Relaxed structures: P6222 NbGe2(0001) on R-3c Al2O3(0001)

1 cell of NbGe2(0001) on 1 of Al2O3(0001), with [2-1-10] along [1-210]; the film is strained by −4.2% and −4.2% in the plane and +2.3% along its normal. The learned potential PET-MAD placed the film on the substrate, for up to three pairs of terminations. DFT then relaxed up to 6 Å on each side of the interface, with the rest of the substrate held and the rest of the film rigid, and the same atoms of each slab alone.

The interface (16 Al, 12 Ge, 6 Nb and 24 O atoms), relaxed in r2SCAN+rVV10:
58
Lattice="4.7491 0 0 -2.3745 4.1128 0 0 0 43.2" pbc="T T F"
Al 0.001 2.742 6.789
O 3.249 0.062 6.981
O 0.804 1.268 6.981
O 3.071 2.781 6.981
Al 2.375 1.37 7.864
Al 0 0 8.127
O 1.637 0.089 9.128
O 3.853 1.371 9.129
O 1.634 2.649 9.127
Al 0 2.741 10.003
Al 2.374 1.371 10.46
O 0.727 1.482 11.305
O -1.454 2.742 11.305
O 0.727 4.001 11.305
Al 0 0 12.143
Al 0 2.742 12.626
O 1.454 0 13.464
O -0.727 1.26 13.464
O 1.647 2.853 13.464
Al 2.374 1.371 14.302
Al 0 0 14.784
O 3.102 0.111 15.623
O 0.92 1.371 15.623
O 3.102 2.631 15.623
Al 0 2.742 16.461
Al 2.374 1.371 16.943
O -0.727 1.482 17.781
O 1.454 2.742 17.781
O -0.727 4.001 17.781
Al 0 0.001 18.619
Al 0.003 2.743 19.1
O 3.117 2.808 19.942
O 3.299 0.021 19.953
O 0.722 1.267 19.957
Al 2.367 1.354 20.91
Al -2.355 4.095 21.215
O 1.623 0.049 22.004
O 1.694 2.66 22.022
O 3.935 1.245 22.319
Al 0.059 2.749 22.547
Nb 3.88 1.148 24.787
Ge 1.49 2.541 24.808
Ge -0.849 3.871 24.812
Ge 0.324 0.469 27.093
Ge 2.679 1.807 27.092
Nb 0.314 3.187 27.189
Ge 2.676 0.477 29.43
Ge 0.343 1.802 29.434
Nb 2.697 3.196 29.426
Nb 3.884 1.139 31.729
Ge 1.514 2.482 31.729
Ge -0.867 3.909 31.727
Ge 0.348 0.488 34.045
Ge 2.677 1.793 34.048
Nb 0.324 3.198 33.982
Nb 2.7 3.2 36.225
Ge 2.708 0.426 36.436
Ge 0.317 1.866 36.434

The strained slab of P6222 NbGe2(0001) alone (12 Ge and 6 Nb atoms), relaxed in r2SCAN+rVV10:
18
Lattice="4.7491 0 0 -2.3745 4.1128 0 0 0 25.6" pbc="T T F"
Ge 1.481 2.586 6.925
Ge -0.783 3.865 6.923
Nb 3.911 1.169 7.172
Ge 0.396 0.482 9.313
Ge 2.675 1.855 9.313
Nb 0.349 3.225 9.395
Ge 2.709 0.508 11.641
Ge 0.363 1.829 11.641
Nb 2.723 3.225 11.655
Nb 3.91 1.168 13.947
Ge 1.54 2.51 13.947
Ge -0.841 3.938 13.945
Nb 0.35 3.227 16.201
Ge 0.374 0.516 16.264
Ge 2.703 1.822 16.266
Nb 2.726 3.228 18.444
Ge 2.734 0.454 18.655
Ge 0.344 1.895 18.653
